Relaxed structures from a DFT study of CH3NC(CH3)NCH adsorbed on Ru(10-11)

They can include metastable forms and reference structures, such as a clean host or a free molecule. Learned potentials proposed many of the starting structures, and made any amorphous part.

A slab (C4H7N2Ru56), relaxed in rev-vdW-DF2 with the first 28 atoms held:
69
Lattice="9.7555 0 0 -4.8777 9.4871 0 0 0 25" pbc="T T F"
Ru 3.493 0 6
Ru 8.371 1.355 6
Ru 3.493 2.711 6
Ru -1.385 4.066 6
Ru 3.493 5.421 6
Ru -1.385 6.777 6
Ru 3.493 8.132 6
Ru 0.866 0 6.343
Ru 5.743 1.355 6.343
Ru 0.866 2.711 6.343
Ru 5.744 4.066 6.343
Ru 0.866 5.421 6.343
Ru 5.744 6.777 6.343
Ru 0.866 8.132 6.343
Ru 7.241 0 8.058
Ru 2.363 1.355 8.058
Ru 7.241 2.711 8.058
Ru 2.363 4.066 8.058
Ru -2.515 5.421 8.058
Ru 2.363 6.777 8.058
Ru -2.515 8.132 8.058
Ru 4.614 0 8.401
Ru -0.264 1.355 8.401
Ru 4.614 2.711 8.401
Ru -0.264 4.066 8.401
Ru 4.614 5.421 8.401
Ru -0.264 6.777 8.401
Ru 4.614 8.132 8.401
Ru 6.107 1.353 10.145
Ru 1.226 2.719 10.144
Ru 6.108 6.784 10.141
Ru 1.229 8.146 10.144
Ru 1.23 0.006 10.158
Ru 6.088 4.072 10.154
Ru 1.213 5.429 10.156
Ru 8.359 0.005 10.48
Ru 3.471 1.365 10.48
Ru 8.354 2.711 10.488
Ru 3.468 4.071 10.489
Ru -1.408 5.424 10.488
Ru 3.477 6.787 10.486
Ru -1.406 8.132 10.479
Ru 5.005 0.004 12.124
Ru 5.022 2.704 12.142
Ru 0.125 4.076 12.147
Ru 5.002 5.426 12.142
Ru 0.149 6.793 12.142
Ru 0.139 1.352 12.16
Ru 5.016 8.144 12.159
Ru 2.352 2.747 12.421
Ru 7.217 4.073 12.425
Ru 2.34 5.422 12.429
Ru -2.52 6.752 12.421
Ru 2.406 0.006 12.522
Ru 7.243 1.406 12.512
Ru 2.366 8.095 12.514
C 8.07 0.005 13.83
N 9.486 0.004 13.777
N -2.987 9.479 14.528
H 7.626 0.014 14.841
C -4.268 9.471 14.841
H 3.899 0.006 15.08
C -1.96 9.463 15.568
H 2.832 0.855 16.229
H -2.019 8.543 16.172
C -4.816 9.439 16.229
H 9.19 0.84 16.407
H 4.297 8.553 16.357
H -4.025 9.412 16.984

A slab (C4H7N2Ru56), relaxed in rev-vdW-DF2 with the first 28 atoms held:
69
Lattice="9.7555 0 0 -4.8777 9.4871 0 0 0 25" pbc="T T F"
Ru 3.493 0 6
Ru 8.371 1.355 6
Ru 3.493 2.711 6
Ru -1.385 4.066 6
Ru 3.493 5.421 6
Ru -1.385 6.777 6
Ru 3.493 8.132 6
Ru 0.866 0 6.343
Ru 5.743 1.355 6.343
Ru 0.866 2.711 6.343
Ru 5.744 4.066 6.343
Ru 0.866 5.421 6.343
Ru 5.744 6.777 6.343
Ru 0.866 8.132 6.343
Ru 7.241 0 8.058
Ru 2.363 1.355 8.058
Ru 7.241 2.711 8.058
Ru 2.363 4.066 8.058
Ru -2.515 5.421 8.058
Ru 2.363 6.777 8.058
Ru -2.515 8.132 8.058
Ru 4.614 0 8.401
Ru -0.264 1.355 8.401
Ru 4.614 2.711 8.401
Ru -0.264 4.066 8.401
Ru 4.614 5.421 8.401
Ru -0.264 6.777 8.401
Ru 4.614 8.132 8.401
Ru 1.233 0.023 10.143
Ru 6.111 1.356 10.146
Ru 1.224 2.713 10.147
Ru 1.222 8.144 10.13
Ru 6.094 4.069 10.158
Ru 1.207 5.428 10.155
Ru 6.108 6.771 10.164
Ru 8.352 0.016 10.476
Ru 3.482 1.381 10.463
Ru 8.36 2.704 10.509
Ru 3.466 4.071 10.487
Ru -1.413 5.421 10.497
Ru 3.477 6.785 10.476
Ru -1.418 8.128 10.472
Ru 5.006 0.01 12.111
Ru 5.015 2.703 12.137
Ru 0.13 4.072 12.149
Ru 5.013 5.401 12.135
Ru 0.145 6.789 12.138
Ru 4.962 8.073 12.135
Ru 0.172 1.368 12.237
Ru 2.363 2.723 12.422
Ru 7.215 4.071 12.435
Ru 2.338 5.424 12.424
Ru -2.449 9.483 12.44
Ru 7.252 1.412 12.513
Ru -2.503 6.822 12.53
Ru 2.325 8.09 12.493
N 4.625 9.436 13.734
C 8.079 -0.001 13.794
N -2.975 8.342 14.091
C 5.357 8.312 14.216
H 7.659 0.005 14.818
H 3.693 7.275 15.107
H -1.119 8.387 15.065
C 4.755 7.468 15.305
C -2.182 8.362 15.335
H 5.272 6.499 15.351
H -2.372 7.466 15.947
H -2.427 9.263 15.923
H 4.847 7.969 16.285

A slab (C4H7N2Ru56), relaxed in rev-vdW-DF2 with the first 28 atoms held:
69
Lattice="9.7555 0 0 -4.8777 9.4871 0 0 0 25" pbc="T T F"
Ru 3.493 0 6
Ru 8.371 1.355 6
Ru 3.493 2.711 6
Ru -1.385 4.066 6
Ru 3.493 5.421 6
Ru -1.385 6.777 6
Ru 3.493 8.132 6
Ru 0.866 0 6.343
Ru 5.743 1.355 6.343
Ru 0.866 2.711 6.343
Ru 5.744 4.066 6.343
Ru 0.866 5.421 6.343
Ru 5.744 6.777 6.343
Ru 0.866 8.132 6.343
Ru 7.241 0 8.058
Ru 2.363 1.355 8.058
Ru 7.241 2.711 8.058
Ru 2.363 4.066 8.058
Ru -2.515 5.421 8.058
Ru 2.363 6.777 8.058
Ru -2.515 8.132 8.058
Ru 4.614 0 8.401
Ru -0.264 1.355 8.401
Ru 4.614 2.711 8.401
Ru -0.264 4.066 8.401
Ru 4.614 5.421 8.401
Ru -0.264 6.777 8.401
Ru 4.614 8.132 8.401
Ru 1.235 0.011 10.125
Ru 1.208 2.724 10.116
Ru 6.101 4.048 10.15
Ru 1.232 5.422 10.095
Ru 6.123 6.805 10.143
Ru 1.216 8.132 10.141
Ru 6.094 1.363 10.163
Ru 3.476 1.388 10.52
Ru 8.342 2.694 10.472
Ru 3.461 4.06 10.48
Ru -1.403 5.42 10.466
Ru 3.478 6.798 10.474
Ru -1.398 8.148 10.473
Ru 3.477 9.465 10.514
Ru 0.157 1.37 12.144
Ru 0.111 4.047 12.123
Ru 5.136 5.436 12.102
Ru 0.137 6.772 12.132
Ru 4.966 2.773 12.244
Ru 0.142 9.471 12.154
Ru 4.98 8.089 12.269
Ru 7.225 1.38 12.431
Ru 7.278 4.047 12.432
Ru -2.457 6.802 12.434
Ru -2.56 9.454 12.417
Ru 2.326 2.692 12.533
Ru 2.266 5.439 12.49
Ru 2.361 8.149 12.512
N 3.958 5.698 13.69
C 3.785 7.123 13.751
N 3.738 3.313 13.977
C 3.249 4.635 14.279
H 4.308 1.47 14.8
H 3.751 7.523 14.783
C 3.964 2.448 15.155
C 2.532 4.885 15.579
H 2.092 5.891 15.569
H 3.045 2.305 15.745
H 1.719 4.162 15.719
H 4.747 2.888 15.797
H 3.225 4.814 16.436
